Relaxed structures: P-3m1 Pr2O3(0001) on P42/mnm SnO2(100)

7 cells of Pr2O3(0001) on 6 of SnO2(100), with [1-100] along [001]; the film is strained by +4.9% and −4.7% in the plane and +0.4% along its normal. The learned potential PET-MAD placed the film on the substrate, for up to three pairs of terminations. DFT then relaxed up to 6 Å on each side of the interface, with the rest of the substrate held and the rest of the film rigid, and the same atoms of each slab alone.

The interface (159 O, 42 Pr and 48 Sn atoms), relaxed in r2SCAN+rVV10:
249
Lattice="-6.4097 0 0 -3.2048 -14.2559 0 0 0 50.4" pbc="T T F"
O -6.411 -12.531 6.818
O -3.206 -12.531 6.818
O -6.411 -7.779 6.818
O -3.206 -7.779 6.818
O -6.411 -3.027 6.818
O -3.206 -3.027 6.818
Sn -8.013 -11.935 7.853
Sn -4.808 -11.935 7.853
Sn -8.013 -7.183 7.853
Sn -4.808 -7.183 7.853
Sn -4.808 -2.431 7.853
Sn -1.604 -2.431 7.853
O -6.41 -10.831 8.712
O -3.205 -10.831 8.712
O -6.41 -6.079 8.712
O -3.205 -6.079 8.712
O -6.41 -1.327 8.712
O -3.205 -1.327 8.712
O -8.013 -13.283 9.37
O -4.809 -13.283 9.37
O -8.013 -8.531 9.37
O -4.809 -8.531 9.37
O -4.809 -3.779 9.37
O -1.604 -3.779 9.37
Sn -6.411 -14.251 10.254
Sn -3.206 -14.251 10.254
Sn -6.411 -9.499 10.254
Sn -3.206 -9.499 10.254
Sn -6.411 -4.747 10.254
Sn -3.206 -4.747 10.254
O -8.013 -10.434 11.162
O -4.809 -10.434 11.162
O -4.809 -5.681 11.162
O -1.604 -5.681 11.162
O -4.809 -0.93 11.162
O -1.604 -0.93 11.162
O -6.41 -12.805 11.713
O -3.205 -12.805 11.713
O -6.41 -8.053 11.713
O -3.205 -8.053 11.713
O -6.41 -3.301 11.713
O -3.205 -3.301 11.713
Sn -8.012 -11.88 12.626
Sn -4.807 -11.88 12.626
Sn -4.807 -7.128 12.626
Sn -1.602 -7.128 12.626
Sn -4.807 -2.376 12.626
Sn -1.602 -2.376 12.626
O -6.41 -10.956 13.55
O -3.205 -10.956 13.55
O -6.41 -6.204 13.55
O -3.205 -6.204 13.55
O -6.41 -1.452 13.55
O -3.205 -1.452 13.55
O -8.012 -13.332 14.079
O -4.807 -13.332 14.079
O -8.012 -8.58 14.079
O -4.807 -8.58 14.079
O -4.807 -3.828 14.079
O -1.602 -3.828 14.079
Sn -6.41 -9.504 15.002
Sn -3.205 -9.504 15.002
Sn -6.41 -4.752 15.002
Sn -3.205 -4.752 15.002
Sn -3.205 0 15.002
Sn 0 0 15.002
O -8.012 -10.427 15.926
O -4.807 -10.427 15.926
O -4.807 -5.676 15.926
O -1.602 -5.676 15.926
O -4.807 -0.923 15.926
O -1.602 -0.923 15.926
O -6.41 -12.803 16.455
O -3.205 -12.803 16.455
O -6.41 -8.052 16.455
O -3.205 -8.052 16.455
O -6.41 -3.299 16.455
O -3.205 -3.299 16.455
Sn -8.012 -11.88 17.378
Sn -4.807 -11.88 17.378
Sn -4.807 -7.128 17.378
Sn -1.602 -7.128 17.378
Sn -4.807 -2.376 17.378
Sn -1.602 -2.376 17.378
O -6.41 -10.956 18.302
O -3.205 -10.956 18.302
O -6.41 -6.204 18.302
O -3.205 -6.204 18.302
O -6.41 -1.452 18.302
O -3.205 -1.452 18.302
O -8.012 -13.332 18.83
O -4.807 -13.332 18.83
O -8.012 -8.58 18.83
O -4.807 -8.58 18.83
O -4.807 -3.828 18.83
O -1.602 -3.828 18.83
Sn -6.41 -9.504 19.754
Sn -3.205 -9.504 19.754
Sn -6.41 -4.752 19.754
Sn -3.205 -4.752 19.754
Sn -3.205 0 19.754
Sn 0 0 19.754
O -4.804 -0.954 20.64
O -1.603 -0.941 20.644
O -8.017 -10.441 20.659
O -4.806 -10.418 20.686
O -4.807 -5.68 20.652
O -1.605 -5.67 20.685
O -6.41 -12.83 21.237
O -3.207 -12.826 21.233
O -6.43 -8.045 21.175
O -3.196 -8.025 21.159
O -6.412 -3.321 21.237
O -3.193 -3.332 21.26
Sn -4.802 -7.172 22.055
Sn -1.623 -7.144 22.108
Sn -4.809 -2.371 22.11
Sn -1.59 -2.298 22.129
Sn -8.016 -11.891 22.159
Sn -4.811 -11.864 22.183
O -6.439 -10.895 22.998
O -3.186 -10.923 23.031
O -6.38 -6.214 22.95
O -3.258 -6.141 23.004
O -3.241 -1.464 23.048
O -6.366 -1.418 23.023
O -4.809 -13.336 23.609
O -8.047 -8.519 23.575
O -4.795 -8.484 23.582
O -1.536 -3.708 23.605
O -8.018 -13.312 23.702
O -4.824 -3.826 23.692
Sn -6.463 -4.863 24.359
Sn -3.114 -4.677 24.404
Sn -3.211 -9.487 24.546
Sn -6.429 -9.438 24.497
Sn -3.193 -0.047 24.566
Sn -0.021 -0.026 24.58
O -4.852 -10.519 25.177
O -1.631 -5.782 25.229
O -1.592 -1.172 25.292
O -8.001 -10.365 25.508
O -4.824 -0.993 25.571
O -6.359 -8.123 26.071
O -5.697 -4.918 26.176
O -3.185 -3.976 26.249
O -6.208 -13.257 26.269
O -3.447 -13.23 26.326
O -3.344 -8.419 26.269
Pr -4.834 -11.469 27.195
Pr -4.839 -2.711 27.206
Pr -4.774 -6.967 27.338
Pr -1.398 -4.959 27.483
Pr -7.998 -12.896 27.636
Pr -7.869 -8.97 27.562
Pr -1.574 -0.8 27.61
O -6.98 -2.892 28.012
O -6.809 -10.937 28.194
O -2.579 -6.759 28.688
O -3.122 -11.175 28.877
O -5.833 -8.317 28.924
O -3.211 -2.461 28.854
O -5.948 -0.374 28.897
O -5.916 -13.503 29.025
O -5.859 -5.341 28.978
Pr -4.034 -13.03 30.535
Pr -7.273 -11.024 30.519
Pr -4.084 -8.999 30.498
Pr -7.121 -6.885 30.489
Pr -4.057 -4.892 30.519
Pr -0.828 -2.829 30.473
Pr -4.012 -0.82 30.507
O -8.214 -8.958 30.987
O -1.785 -4.837 31.06
O -8.188 -13.007 31.176
O -5.05 -10.979 31.171
O -5.047 -2.881 31.152
O -1.745 -0.856 31.196
O -4.885 -6.93 31.257
O -4.079 -13.035 32.948
O -7.284 -10.998 32.948
O -4.079 -8.962 32.948
O -7.284 -6.925 32.948
O -4.079 -4.889 32.948
O -0.874 -2.852 32.948
O -4.079 -0.816 32.948
Pr -8.24 -13.033 33.592
Pr -5.035 -10.997 33.592
Pr -8.24 -8.96 33.592
Pr -5.035 -6.924 33.592
Pr -1.83 -4.887 33.592
Pr -5.035 -2.851 33.592
Pr -1.83 -0.814 33.592
O -6.173 -13.04 35.096
O -2.968 -11.004 35.096
O -6.173 -8.967 35.096
O -2.968 -6.931 35.096
O -6.173 -4.894 35.096
O -2.968 -2.857 35.096
O -6.173 -0.821 35.096
Pr -4.105 -13.032 36.6
Pr -7.31 -10.996 36.6
Pr -4.105 -8.959 36.6
Pr -7.31 -6.923 36.6
Pr -4.105 -4.886 36.6
Pr -0.9 -2.85 36.6
Pr -4.105 -0.813 36.6
O -8.269 -13.034 37.244
O -5.064 -10.998 37.244
O -8.269 -8.961 37.244
O -5.064 -6.925 37.244
O -1.859 -4.888 37.244
O -5.064 -2.852 37.244
O -1.859 -0.815 37.244
O -4.141 -13.034 39.037
O -7.346 -10.998 39.037
O -4.141 -8.961 39.037
O -7.346 -6.925 39.037
O -4.141 -4.888 39.037
O -0.937 -2.852 39.037
O -4.141 -0.815 39.037
Pr -8.305 -13.034 39.717
Pr -5.101 -10.998 39.717
Pr -8.305 -8.961 39.717
Pr -5.101 -6.925 39.717
Pr -1.896 -4.888 39.717
Pr -5.101 -2.852 39.717
Pr -1.896 -0.815 39.717
O -6.296 -13.033 41.245
O -3.091 -10.997 41.245
O -6.296 -8.96 41.245
O -3.091 -6.924 41.245
O -6.296 -4.887 41.245
O -3.091 -2.851 41.245
O -6.296 -0.814 41.245
Pr -4.379 -13.032 42.836
Pr -7.583 -10.995 42.836
Pr -4.379 -8.959 42.836
Pr -7.583 -6.922 42.836
Pr -4.379 -4.886 42.836
Pr -1.174 -2.849 42.836
Pr -4.379 -0.813 42.836
O -8.548 -13.034 43.469
O -5.343 -10.997 43.469
O -2.138 -8.961 43.469
O -5.343 -6.924 43.469
O -2.138 -4.888 43.469
O -5.343 -2.851 43.469
O -2.138 -0.814 43.469

The strained slab of P-3m1 Pr2O3(0001) alone (63 O and 42 Pr atoms), relaxed in r2SCAN+rVV10:
105
Lattice="-6.4097 0 0 -3.2048 -14.2559 0 0 0 30.24" pbc="T T F"
O -7.036 -6.979 6.801
O -3.827 -0.887 6.784
O -3.832 -13.091 6.901
O -3.833 -9.039 6.872
O -7.041 -2.929 7.028
O -3.84 -4.942 7.095
O -7.046 -11.066 7.207
Pr -4.751 -11.061 7.536
Pr -1.564 -4.996 7.55
Pr -8.012 -13.193 7.578
Pr -8.02 -8.937 7.582
Pr -4.831 -7.037 7.586
Pr -4.78 -2.851 7.559
Pr -1.629 -0.855 7.585
O -5.975 -0.801 9.042
O -6.042 -13.337 9.106
O -6.032 -8.789 9.097
O -2.79 -7.131 9.061
O -2.899 -2.746 9.147
O -2.989 -11.05 9.198
O -6.141 -5.078 9.169
Pr -4.059 -13.089 10.628
Pr -7.306 -11.065 10.617
Pr -4.053 -9.034 10.627
Pr -7.236 -6.987 10.628
Pr -4.088 -4.948 10.624
Pr -0.875 -2.929 10.627
Pr -4.022 -0.884 10.628
O -8.222 -13.085 11.271
O -5.076 -11.065 11.254
O -8.215 -9.044 11.279
O -4.986 -6.978 11.299
O -1.853 -4.944 11.258
O -5.044 -2.929 11.259
O -1.772 -0.888 11.302
O -4.121 -13.101 13.045
O -7.326 -11.064 13.045
O -4.121 -9.028 13.045
O -7.326 -6.991 13.045
O -4.121 -4.954 13.045
O -0.916 -2.918 13.045
O -4.121 -0.881 13.045
Pr -8.282 -13.099 13.688
Pr -5.077 -11.063 13.688
Pr -8.282 -9.026 13.688
Pr -5.077 -6.99 13.688
Pr -1.872 -4.953 13.688
Pr -5.077 -2.917 13.688
Pr -1.872 -0.88 13.688
O -6.215 -13.106 15.193
O -3.01 -11.069 15.193
O -6.215 -9.033 15.193
O -3.01 -6.996 15.193
O -6.215 -4.96 15.193
O -3.01 -2.923 15.193
O -6.215 -0.887 15.193
Pr -4.147 -13.098 16.697
Pr -7.352 -11.062 16.697
Pr -4.147 -9.025 16.697
Pr -7.352 -6.989 16.697
Pr -4.147 -4.952 16.697
Pr -0.942 -2.916 16.697
Pr -4.147 -0.879 16.697
O -8.311 -13.1 17.341
O -5.106 -11.064 17.341
O -8.311 -9.027 17.341
O -5.106 -6.99 17.341
O -1.901 -4.954 17.341
O -5.106 -2.917 17.341
O -1.901 -0.881 17.341
O -4.183 -13.1 19.133
O -7.388 -11.064 19.133
O -4.183 -9.027 19.133
O -7.388 -6.99 19.133
O -4.183 -4.954 19.133
O -0.979 -2.917 19.133
O -4.183 -0.881 19.133
Pr -8.347 -13.1 19.813
Pr -5.143 -11.064 19.813
Pr -8.347 -9.027 19.813
Pr -5.143 -6.991 19.813
Pr -1.938 -4.954 19.813
Pr -5.143 -2.917 19.813
Pr -1.938 -0.881 19.813
O -6.338 -13.099 21.341
O -3.133 -11.063 21.341
O -6.338 -9.026 21.341
O -3.133 -6.99 21.341
O -6.338 -4.953 21.341
O -3.133 -2.917 21.341
O -6.338 -0.88 21.341
Pr -4.42 -13.098 22.933
Pr -7.625 -11.061 22.933
Pr -4.42 -9.025 22.933
Pr -7.625 -6.988 22.933
Pr -4.421 -4.952 22.933
Pr -1.216 -2.915 22.933
Pr -4.42 -0.879 22.933
O -8.59 -13.1 23.565
O -5.385 -11.063 23.565
O -2.18 -9.027 23.565
O -5.385 -6.99 23.565
O -2.18 -4.953 23.565
O -5.385 -2.917 23.565
O -2.18 -0.88 23.565
